Relaxed structures: bilayer As2S3

The layers stand free in vacuum.

One layer alone (4 As and 6 S atoms), relaxed in r2SCAN+rVV10:
10
Lattice="4.3487 0.0088 0 -0.0683 11.3723 0 0 0 21.6" pbc="T T F"
S 2.264 4.629 11.944
S 2.233 9.52 11.938
As 3.757 3.022 12.541
As 3.71 11.139 12.539
S 0.262 7.067 12.978
S 2.471 1.385 13.493
As 1.57 5.449 13.932
As 1.548 8.704 13.93
S 0.093 3.83 14.533
S 0.056 10.311 14.528
